Relaxed structures: Hf2CBi

Films of Hf2CBi with (11-20) faces were cut to different thicknesses. Each has the bulk's composition, and bare surfaces. Indices refer to the conventional cell of the ordered crystal (P63/mmc). The in-plane lattice was held at the bulk's, and all atoms relaxed.

The (11-20) surface of Hf2CBi (P63/mmc), 3.4 Å film, relaxed in r2SCAN:
16
Lattice="14.0987 0 0 0 5.969 0 0 0 14.7041" pbc="T T F"
Bi 10.574 0.253 5.627
Bi 3.525 5.716 5.627
C 0 2.984 7.005
C 7.049 2.984 7.005
Hf 1.534 1.44 7.196
Hf 5.515 1.44 7.196
Hf 8.583 4.529 7.196
Hf 12.565 4.529 7.196
Hf 8.583 1.544 7.508
Hf 12.565 1.544 7.508
Hf 1.534 4.425 7.508
Hf 5.515 4.425 7.508
C 0 0 7.699
C 7.049 0 7.699
Bi 3.525 2.731 9.077
Bi 10.574 3.238 9.077

The (11-20) surface of Hf2CBi (P63/mmc), 3.4 Å film, relaxed in PBEsol:
16
Lattice="14.0883 0 0 0 5.903 0 0 0 14.7041" pbc="T T F"
Bi 10.566 0.511 5.708
Bi 3.522 5.392 5.708
Hf 1.51 1.38 7.041
Hf 5.534 1.38 7.041
C 0 2.952 7.031
C 7.044 2.952 7.031
Hf 8.554 4.523 7.041
Hf 12.578 4.523 7.041
C 0 0 7.673
C 7.044 0 7.673
Hf 8.554 1.572 7.663
Hf 12.578 1.572 7.663
Hf 1.51 4.331 7.663
Hf 5.534 4.331 7.663
Bi 3.522 2.441 8.996
Bi 10.566 3.462 8.996

The (11-20) surface of Hf2CBi (P63/mmc), 5.1 Å film, relaxed in r2SCAN:
24
Lattice="14.0987 0 0 0 5.969 0 0 0 16.4081" pbc="T T F"
Bi 10.574 0.579 6.055
Bi 3.525 5.39 6.055
Hf 1.036 1.105 6.531
Hf 6.014 1.105 6.531
Hf 8.085 4.864 6.531
Hf 13.063 4.864 6.531
C 0 2.984 6.708
C 7.049 2.984 6.708
C 0 0 8.204
C 7.049 0 8.204
Bi 3.525 1.89 8.204
Hf 8.368 2.001 8.204
Hf 12.78 2.001 8.204
Hf 1.318 3.968 8.204
Hf 5.731 3.968 8.204
Bi 10.574 4.079 8.204
C 0 2.984 9.7
C 7.049 2.984 9.7
Hf 1.036 1.105 9.877
Hf 6.014 1.105 9.877
Hf 8.085 4.864 9.877
Hf 13.063 4.864 9.877
Bi 10.574 0.579 10.353
Bi 3.525 5.39 10.353

The (11-20) surface of Hf2CBi (P63/mmc), 5.1 Å film, relaxed in PBEsol:
24
Lattice="14.0883 0 0 0 5.903 0 0 0 16.4081" pbc="T T F"
Bi 10.566 0.612 6.122
Bi 3.522 5.291 6.122
Hf 1.043 1.089 6.556
Hf 6.001 1.089 6.556
Hf 8.087 4.814 6.556
Hf 13.045 4.814 6.556
C 0 2.952 6.705
C 7.044 2.952 6.705
C 0 0 8.204
C 7.044 0 8.204
Bi 3.522 1.872 8.204
Hf 8.351 1.963 8.204
Hf 12.782 1.963 8.204
Hf 1.307 3.94 8.204
Hf 5.737 3.94 8.204
Bi 10.566 4.031 8.204
C 0 2.952 9.703
C 7.044 2.952 9.703
Hf 1.043 1.089 9.853
Hf 6.001 1.089 9.853
Hf 8.087 4.814 9.853
Hf 13.045 4.814 9.853
Bi 10.566 0.612 10.286
Bi 3.522 5.291 10.286

The (11-20) surface of Hf2CBi (P63/mmc), 6.8 Å film, relaxed in r2SCAN:
32
Lattice="14.0987 0 0 0 5.969 0 0 0 18.1122" pbc="T T F"
Bi 10.574 0.664 6.131
Bi 3.525 5.305 6.131
Hf 1.063 1.094 6.551
Hf 5.987 1.094 6.551
Hf 8.112 4.875 6.551
Hf 13.036 4.875 6.551
C 0 2.984 6.704
C 7.049 2.984 6.704
Bi 3.525 1.964 8.027
Bi 10.574 4.005 8.027
C 0 0 8.195
C 7.049 0 8.195
Hf 8.291 1.97 8.188
Hf 12.857 1.97 8.188
Hf 1.242 3.999 8.188
Hf 5.807 3.999 8.188
Hf 1.242 1.015 9.924
Hf 5.807 1.015 9.924
C 0 2.984 9.917
C 7.049 2.984 9.917
Hf 8.291 4.954 9.924
Hf 12.857 4.954 9.924
Bi 10.574 1.021 10.085
Bi 3.525 4.948 10.085
C 0 0 11.408
C 7.049 0 11.408
Hf 8.112 1.89 11.561
Hf 13.036 1.89 11.561
Hf 1.063 4.079 11.561
Hf 5.987 4.079 11.561
Bi 3.525 2.32 11.981
Bi 10.574 3.649 11.981

The (11-20) surface of Hf2CBi (P63/mmc), 6.8 Å film, relaxed in PBEsol:
32
Lattice="14.0883 0 0 0 5.903 0 0 0 18.1122" pbc="T T F"
Bi 10.566 0.694 6.203
Bi 3.522 5.209 6.203
Hf 1.074 1.083 6.595
Hf 5.97 1.083 6.595
Hf 8.118 4.82 6.595
Hf 13.014 4.82 6.595
C 0 2.952 6.707
C 7.044 2.952 6.707
Bi 3.522 1.966 8.046
Bi 10.566 3.937 8.046
C 0 0 8.208
C 7.044 0 8.208
Hf 8.277 1.945 8.205
Hf 12.855 1.945 8.205
Hf 1.233 3.958 8.205
Hf 5.811 3.958 8.205
Hf 1.233 1.007 9.907
Hf 5.811 1.007 9.907
C 0 2.952 9.904
C 7.044 2.952 9.904
Hf 8.277 4.896 9.907
Hf 12.855 4.896 9.907
Bi 10.566 0.985 10.066
Bi 3.522 4.918 10.066
C 0 0 11.405
C 7.044 0 11.405
Hf 8.118 1.868 11.517
Hf 13.014 1.868 11.517
Hf 1.074 4.035 11.517
Hf 5.97 4.035 11.517
Bi 3.522 2.258 11.909
Bi 10.566 3.645 11.909

The (11-20) surface of Hf2CBi (P63/mmc), 8.5 Å film, relaxed in r2SCAN:
40
Lattice="14.0987 0 0 0 5.969 0 0 0 19.8162" pbc="T T F"
Bi 10.574 0.537 5.984
Bi 3.525 5.432 5.984
Hf 1.054 1.093 6.537
Hf 5.996 1.093 6.537
Hf 8.103 4.876 6.537
Hf 13.045 4.876 6.537
C 0 2.984 6.712
C 7.049 2.984 6.712
Bi 3.525 1.981 8.004
Bi 10.574 3.988 8.004
C 0 0 8.179
C 7.049 0 8.179
Hf 8.302 1.98 8.195
Hf 12.846 1.98 8.195
Hf 1.253 3.989 8.195
Hf 5.797 3.989 8.195
Hf 1.165 1.007 9.908
Hf 5.884 1.007 9.908
Bi 10.574 1.024 9.908
C 0 2.984 9.908
C 7.049 2.984 9.908
Bi 3.525 4.945 9.908
Hf 8.214 4.962 9.908
Hf 12.934 4.962 9.908
C 0 0 11.637
C 7.049 0 11.637
Hf 8.302 1.98 11.621
Hf 12.846 1.98 11.621
Hf 1.253 3.989 11.621
Hf 5.797 3.989 11.621
Bi 3.525 1.981 11.812
Bi 10.574 3.988 11.812
C 0 2.984 13.104
C 7.049 2.984 13.104
Hf 1.054 1.093 13.279
Hf 5.996 1.093 13.279
Hf 8.103 4.876 13.279
Hf 13.045 4.876 13.279
Bi 10.574 0.537 13.832
Bi 3.525 5.432 13.832

The (11-20) surface of Hf2CBi (P63/mmc), 8.5 Å film, relaxed in PBEsol:
40
Lattice="14.0883 0 0 0 5.903 0 0 0 19.8162" pbc="T T F"
Bi 10.566 0.602 6.08
Bi 3.522 5.301 6.08
Hf 1.065 1.076 6.588
Hf 5.979 1.076 6.588
Hf 8.109 4.827 6.588
Hf 13.023 4.827 6.588
C 0 2.952 6.723
C 7.044 2.952 6.723
Bi 3.522 1.974 8.026
Bi 10.566 3.929 8.026
C 0 0 8.21
C 7.044 0 8.21
Hf 8.292 1.951 8.21
Hf 12.841 1.951 8.21
Hf 1.247 3.952 8.21
Hf 5.797 3.952 8.21
Hf 1.166 1.003 9.908
Hf 5.878 1.003 9.908
Bi 10.566 0.989 9.908
C 0 2.952 9.908
C 7.044 2.952 9.908
Bi 3.522 4.914 9.908
Hf 8.21 4.9 9.908
Hf 12.922 4.9 9.908
C 0 0 11.606
C 7.044 0 11.606
Hf 8.292 1.951 11.606
Hf 12.841 1.951 11.606
Hf 1.247 3.952 11.606
Hf 5.797 3.952 11.606
Bi 3.522 1.974 11.791
Bi 10.566 3.929 11.791
C 0 2.952 13.093
C 7.044 2.952 13.093
Hf 1.065 1.076 13.228
Hf 5.979 1.076 13.228
Hf 8.109 4.827 13.228
Hf 13.023 4.827 13.228
Bi 10.566 0.602 13.737
Bi 3.522 5.301 13.737
